Relaxed surfaces of Si20Hf10NbTaAs4 (P-1)

Miller indices refer to the conventional cell with roughly a = 22.6 Å, b = 7.2 Å, c = 7.2 Å, alpha = 90.0°, beta = 90.4°, gamma = 90.1°. A slab's termination, or an adsorbate's site, needn't be the most stable one. Unless it was free, the lattice is the bulk crystal's, which may come from another functional.

A (100) slab (8 As, 20 Hf, 2 Nb, 40 Si and 2 Ta atoms), relaxed in RPBE:
72
Lattice="7.3 0 0 0.0031 7.3183 0 0 0 36.0973" pbc="T T F"
As 2.667 2.675 7.596
As 6.298 2.675 7.596
As 2.668 6.315 7.596
As 6.3 6.315 7.596
Hf 4.482 0.836 8.466
Hf 0.833 4.495 8.466
Nb 0.832 0.836 8.651
Ta 4.484 4.495 8.665
Si 2.654 0.836 10.623
Si 6.31 0.836 10.623
Si 0.832 2.661 10.621
Si 4.483 2.665 10.626
Si 2.657 4.495 10.629
Si 6.31 4.495 10.629
Si 0.834 6.329 10.621
Si 4.484 6.325 10.626
Hf 2.658 2.665 12.765
Hf 6.309 2.665 12.765
Hf 2.659 6.326 12.765
Hf 6.31 6.326 12.765
Si 0.832 0.836 13.513
Si 4.483 0.836 13.531
Si 0.834 4.495 13.53
Si 4.484 4.495 13.509
Si 2.655 0.836 15.12
Si 6.31 0.836 15.12
Si 2.663 4.496 15.118
Si 6.306 4.495 15.118
Hf 0.834 2.666 15.913
Hf 4.483 2.666 15.913
Hf 0.834 6.325 15.913
Hf 4.485 6.325 15.913
Si 0.832 0.836 18.045
Si 4.483 0.836 18.044
Si 0.834 4.496 18.044
Si 4.484 4.496 18.045
Si 2.658 2.666 18.052
Si 6.308 2.666 18.054
Si 2.66 6.325 18.054
Si 6.31 6.325 18.053
Hf 2.657 0.837 20.185
Hf 6.308 0.837 20.185
Hf 2.659 4.495 20.185
Hf 6.309 4.495 20.185
Si 0.837 2.666 20.979
Si 4.48 2.666 20.979
Si 0.832 6.325 20.977
Si 4.488 6.326 20.977
Si 2.658 2.666 22.588
Si 6.308 2.666 22.568
Si 2.66 6.325 22.567
Si 6.31 6.325 22.585
Hf 0.832 0.836 23.332
Hf 4.483 0.836 23.333
Hf 0.833 4.497 23.332
Hf 4.485 4.497 23.332
Si 2.658 0.836 25.471
Si 6.308 0.832 25.476
Si 0.832 2.667 25.468
Si 4.485 2.666 25.468
Si 2.659 4.497 25.471
Si 6.31 4.501 25.477
Si 0.832 6.326 25.474
Si 4.489 6.326 25.474
Ta 2.659 2.666 27.432
Nb 6.311 6.326 27.446
Hf 6.309 2.667 27.631
Hf 2.66 6.326 27.631
As 0.843 0.847 28.501
As 4.474 0.847 28.501
As 0.844 4.487 28.501
As 4.476 4.487 28.501

A (100) slab with H added as an adsorbate (8 As, 1 H, 20 Hf, 2 Nb, 40 Si and 2 Ta atoms), relaxed in RPBE with the first 56 atoms held:
73
Lattice="7.3 0 0 0.0031 7.3183 0 0 0 36.0973" pbc="T T F"
As 2.667 2.675 6.346
As 6.298 2.675 6.346
As 2.668 6.315 6.346
As 6.3 6.315 6.346
Hf 4.482 0.836 7.216
Hf 0.833 4.495 7.216
Nb 0.832 0.836 7.401
Ta 4.484 4.495 7.415
Si 2.654 0.836 9.373
Si 6.31 0.836 9.373
Si 0.832 2.661 9.371
Si 4.483 2.665 9.376
Si 2.657 4.495 9.379
Si 6.31 4.495 9.379
Si 0.834 6.329 9.371
Si 4.484 6.325 9.376
Hf 2.658 2.665 11.515
Hf 6.309 2.665 11.515
Hf 2.659 6.326 11.515
Hf 6.31 6.326 11.515
Si 0.832 0.836 12.263
Si 4.483 0.836 12.281
Si 0.834 4.495 12.28
Si 4.484 4.495 12.259
Si 2.655 0.836 13.87
Si 6.31 0.836 13.87
Si 2.663 4.496 13.868
Si 6.306 4.495 13.868
Hf 0.834 2.666 14.663
Hf 4.483 2.666 14.663
Hf 0.834 6.325 14.663
Hf 4.485 6.325 14.663
Si 0.832 0.836 16.795
Si 4.483 0.836 16.794
Si 2.658 2.666 16.802
Si 6.308 2.666 16.804
Si 0.834 4.496 16.794
Si 4.484 4.496 16.795
Si 2.66 6.325 16.804
Si 6.31 6.325 16.803
Hf 2.657 0.837 18.935
Hf 6.308 0.837 18.935
Hf 2.659 4.495 18.935
Hf 6.309 4.495 18.935
Si 0.837 2.666 19.729
Si 4.48 2.666 19.729
Si 0.832 6.325 19.727
Si 4.488 6.326 19.727
Si 2.658 2.666 21.338
Si 6.308 2.666 21.318
Si 2.66 6.325 21.317
Si 6.31 6.325 21.335
Hf 0.832 0.836 22.082
Hf 4.483 0.836 22.083
Hf 0.833 4.497 22.082
Hf 4.485 4.497 22.082
Si 2.659 0.845 24.226
Si 6.307 0.826 24.23
Si 0.834 2.667 24.218
Si 4.477 2.665 24.225
Si 2.66 4.495 24.224
Si 6.307 4.503 24.229
Si 0.829 6.326 24.225
Si 4.495 6.326 24.228
Ta 2.631 2.692 26.208
Nb 6.331 6.303 26.222
Hf 6.331 2.688 26.348
Hf 2.639 6.308 26.348
As 0.839 0.847 27.27
As 4.472 0.851 27.284
As 0.843 4.49 27.3
As 4.473 4.487 27.26
H 4.467 0.863 28.813

A (100) slab with H added as an adsorbate (8 As, 1 H, 20 Hf, 2 Nb, 40 Si and 2 Ta atoms), relaxed in RPBE with the first 56 atoms held:
73
Lattice="7.3 0 0 0.0031 7.3183 0 0 0 36.0973" pbc="T T F"
As 2.667 2.675 6.346
As 6.298 2.675 6.346
As 2.668 6.315 6.346
As 6.3 6.315 6.346
Hf 4.482 0.836 7.216
Hf 0.833 4.495 7.216
Nb 0.832 0.836 7.401
Ta 4.484 4.495 7.415
Si 2.654 0.836 9.373
Si 6.31 0.836 9.373
Si 0.832 2.661 9.371
Si 4.483 2.665 9.376
Si 2.657 4.495 9.379
Si 6.31 4.495 9.379
Si 0.834 6.329 9.371
Si 4.484 6.325 9.376
Hf 2.658 2.665 11.515
Hf 6.309 2.665 11.515
Hf 2.659 6.326 11.515
Hf 6.31 6.326 11.515
Si 0.832 0.836 12.263
Si 4.483 0.836 12.281
Si 0.834 4.495 12.28
Si 4.484 4.495 12.259
Si 2.655 0.836 13.87
Si 6.31 0.836 13.87
Si 2.663 4.496 13.868
Si 6.306 4.495 13.868
Hf 0.834 2.666 14.663
Hf 4.483 2.666 14.663
Hf 0.834 6.325 14.663
Hf 4.485 6.325 14.663
Si 0.832 0.836 16.795
Si 4.483 0.836 16.794
Si 2.658 2.666 16.802
Si 6.308 2.666 16.804
Si 0.834 4.496 16.794
Si 4.484 4.496 16.795
Si 2.66 6.325 16.804
Si 6.31 6.325 16.803
Hf 2.657 0.837 18.935
Hf 6.308 0.837 18.935
Hf 2.659 4.495 18.935
Hf 6.309 4.495 18.935
Si 0.837 2.666 19.729
Si 4.48 2.666 19.729
Si 0.832 6.325 19.727
Si 4.488 6.326 19.727
Si 2.658 2.666 21.338
Si 6.308 2.666 21.318
Si 2.66 6.325 21.317
Si 6.31 6.325 21.335
Hf 0.832 0.836 22.082
Hf 4.483 0.836 22.083
Hf 0.833 4.497 22.082
Hf 4.485 4.497 22.082
Si 2.658 0.826 24.233
Si 6.307 0.833 24.235
Si 0.821 2.666 24.23
Si 4.495 2.666 24.23
Si 2.659 4.505 24.233
Si 6.309 4.497 24.234
Si 0.834 6.324 24.232
Si 4.486 6.325 24.232
Ta 2.659 2.665 26.22
Nb 6.31 6.323 26.163
Hf 6.308 2.665 26.406
Hf 2.66 6.323 26.406
As 0.821 0.823 27.257
As 4.493 0.823 27.255
As 0.823 4.504 27.255
As 4.496 4.505 27.257
H 2.658 2.664 28.019

A (100) slab with OH added as an adsorbate (8 As, 1 H, 20 Hf, 2 Nb, 1 O, 40 Si and 2 Ta atoms), relaxed in RPBE with the first 56 atoms held:
74
Lattice="7.3 0 0 0.0031 7.3183 0 0 0 36.0973" pbc="T T F"
As 2.667 2.675 6.346
As 6.298 2.675 6.346
As 2.668 6.315 6.346
As 6.3 6.315 6.346
Hf 4.482 0.836 7.216
Hf 0.833 4.495 7.216
Nb 0.832 0.836 7.401
Ta 4.484 4.495 7.415
Si 2.654 0.836 9.373
Si 6.31 0.836 9.373
Si 0.832 2.661 9.371
Si 4.483 2.665 9.376
Si 2.657 4.495 9.379
Si 6.31 4.495 9.379
Si 0.834 6.329 9.371
Si 4.484 6.325 9.376
Hf 2.658 2.665 11.515
Hf 6.309 2.665 11.515
Hf 2.659 6.326 11.515
Hf 6.31 6.326 11.515
Si 0.832 0.836 12.263
Si 4.483 0.836 12.281
Si 0.834 4.495 12.28
Si 4.484 4.495 12.259
Si 2.655 0.836 13.87
Si 6.31 0.836 13.87
Si 2.663 4.496 13.868
Si 6.306 4.495 13.868
Hf 0.834 2.666 14.663
Hf 4.483 2.666 14.663
Hf 0.834 6.325 14.663
Hf 4.485 6.325 14.663
Si 0.832 0.836 16.795
Si 4.483 0.836 16.794
Si 2.658 2.666 16.802
Si 6.308 2.666 16.804
Si 0.834 4.496 16.794
Si 4.484 4.496 16.795
Si 2.66 6.325 16.804
Si 6.31 6.325 16.803
Hf 2.657 0.837 18.935
Hf 6.308 0.837 18.935
Hf 2.659 4.495 18.935
Hf 6.309 4.495 18.935
Si 0.837 2.666 19.729
Si 4.48 2.666 19.729
Si 0.832 6.325 19.727
Si 4.488 6.326 19.727
Si 2.658 2.666 21.338
Si 6.308 2.666 21.318
Si 2.66 6.325 21.317
Si 6.31 6.325 21.335
Hf 0.832 0.836 22.082
Hf 4.483 0.836 22.083
Hf 0.833 4.497 22.082
Hf 4.485 4.497 22.082
Si 2.661 0.844 24.228
Si 6.306 0.826 24.232
Si 0.833 2.664 24.221
Si 4.479 2.663 24.227
Si 2.662 4.494 24.224
Si 6.306 4.499 24.232
Si 0.83 6.327 24.225
Si 4.495 6.326 24.229
Ta 2.63 2.695 26.205
Nb 6.336 6.3 26.217
Hf 2.637 6.304 26.346
Hf 6.331 2.685 26.354
As 4.472 0.843 27.249
As 0.845 0.846 27.282
As 0.843 4.489 27.306
As 4.472 4.489 27.267
O 4.549 0.923 29.103
H 3.922 0.271 29.463

A (100) slab with OH added as an adsorbate (8 As, 1 H, 20 Hf, 2 Nb, 1 O, 40 Si and 2 Ta atoms), relaxed in RPBE with the first 56 atoms held:
74
Lattice="7.3 0 0 0.0031 7.3183 0 0 0 36.0973" pbc="T T F"
As 2.667 2.675 6.346
As 6.298 2.675 6.346
As 2.668 6.315 6.346
As 6.3 6.315 6.346
Hf 4.482 0.836 7.216
Hf 0.833 4.495 7.216
Nb 0.832 0.836 7.401
Ta 4.484 4.495 7.415
Si 2.654 0.836 9.373
Si 6.31 0.836 9.373
Si 0.832 2.661 9.371
Si 4.483 2.665 9.376
Si 2.657 4.495 9.379
Si 6.31 4.495 9.379
Si 0.834 6.329 9.371
Si 4.484 6.325 9.376
Hf 2.658 2.665 11.515
Hf 6.309 2.665 11.515
Hf 2.659 6.326 11.515
Hf 6.31 6.326 11.515
Si 0.832 0.836 12.263
Si 4.483 0.836 12.281
Si 0.834 4.495 12.28
Si 4.484 4.495 12.259
Si 2.655 0.836 13.87
Si 6.31 0.836 13.87
Si 2.663 4.496 13.868
Si 6.306 4.495 13.868
Hf 0.834 2.666 14.663
Hf 4.483 2.666 14.663
Hf 0.834 6.325 14.663
Hf 4.485 6.325 14.663
Si 0.832 0.836 16.795
Si 4.483 0.836 16.794
Si 2.658 2.666 16.802
Si 6.308 2.666 16.804
Si 0.834 4.496 16.794
Si 4.484 4.496 16.795
Si 2.66 6.325 16.804
Si 6.31 6.325 16.803
Hf 2.657 0.837 18.935
Hf 6.308 0.837 18.935
Hf 2.659 4.495 18.935
Hf 6.309 4.495 18.935
Si 0.837 2.666 19.729
Si 4.48 2.666 19.729
Si 0.832 6.325 19.727
Si 4.488 6.326 19.727
Si 2.658 2.666 21.338
Si 6.308 2.666 21.318
Si 2.66 6.325 21.317
Si 6.31 6.325 21.335
Hf 0.832 0.836 22.082
Hf 4.483 0.836 22.083
Hf 0.833 4.497 22.082
Hf 4.485 4.497 22.082
Si 2.658 0.851 24.187
Si 4.509 2.666 24.249
Si 2.659 4.484 24.188
Si 0.82 6.326 24.192
Si 4.5 6.326 24.191
Si 6.307 0.856 24.258
Si 0.805 2.666 24.252
Si 6.309 4.471 24.266
Ta 2.659 2.669 26.17
Nb 6.31 6.328 26.178
Hf 2.661 6.33 26.28
Hf 6.315 2.683 26.911
As 0.912 0.779 27.191
As 4.407 0.784 27.196
As 0.922 4.568 27.234
As 4.402 4.564 27.204
O 6.291 2.634 28.89
H 6.621 3.312 29.496

A (100) slab with OH added as an adsorbate (8 As, 1 H, 20 Hf, 2 Nb, 1 O, 40 Si and 2 Ta atoms), relaxed in RPBE with the first 56 atoms held:
74
Lattice="7.3 0 0 0.0031 7.3183 0 0 0 36.0973" pbc="T T F"
As 2.667 2.675 6.346
As 6.298 2.675 6.346
As 2.668 6.315 6.346
As 6.3 6.315 6.346
Hf 4.482 0.836 7.216
Hf 0.833 4.495 7.216
Nb 0.832 0.836 7.401
Ta 4.484 4.495 7.415
Si 2.654 0.836 9.373
Si 6.31 0.836 9.373
Si 0.832 2.661 9.371
Si 4.483 2.665 9.376
Si 2.657 4.495 9.379
Si 6.31 4.495 9.379
Si 0.834 6.329 9.371
Si 4.484 6.325 9.376
Hf 2.658 2.665 11.515
Hf 6.309 2.665 11.515
Hf 2.659 6.326 11.515
Hf 6.31 6.326 11.515
Si 0.832 0.836 12.263
Si 4.483 0.836 12.281
Si 0.834 4.495 12.28
Si 4.484 4.495 12.259
Si 2.655 0.836 13.87
Si 6.31 0.836 13.87
Si 2.663 4.496 13.868
Si 6.306 4.495 13.868
Hf 0.834 2.666 14.663
Hf 4.483 2.666 14.663
Hf 0.834 6.325 14.663
Hf 4.485 6.325 14.663
Si 0.832 0.836 16.795
Si 4.483 0.836 16.794
Si 2.658 2.666 16.802
Si 6.308 2.666 16.804
Si 0.834 4.496 16.794
Si 4.484 4.496 16.795
Si 2.66 6.325 16.804
Si 6.31 6.325 16.803
Hf 2.657 0.837 18.935
Hf 6.308 0.837 18.935
Hf 2.659 4.495 18.935
Hf 6.309 4.495 18.935
Si 0.837 2.666 19.729
Si 4.48 2.666 19.729
Si 0.832 6.325 19.727
Si 4.488 6.326 19.727
Si 2.658 2.666 21.338
Si 6.308 2.666 21.318
Si 2.66 6.325 21.317
Si 6.31 6.325 21.335
Hf 0.832 0.836 22.082
Hf 4.483 0.836 22.083
Hf 0.833 4.497 22.082
Hf 4.485 4.497 22.082
Si 6.306 0.841 24.222
Si 2.656 0.851 24.245
Si 0.841 2.667 24.24
Si 4.472 2.668 24.239
Si 2.658 4.485 24.246
Si 6.306 4.491 24.22
Si 0.84 6.328 24.219
Si 4.477 6.326 24.22
Nb 6.307 6.325 26.153
Ta 2.648 2.678 26.316
Hf 6.309 2.666 26.388
Hf 2.658 6.324 26.392
As 0.788 0.79 27.238
As 4.532 0.788 27.2
As 0.78 4.548 27.234
As 4.531 4.537 27.238
O 2.723 2.574 28.382
H 2.221 3.235 28.89
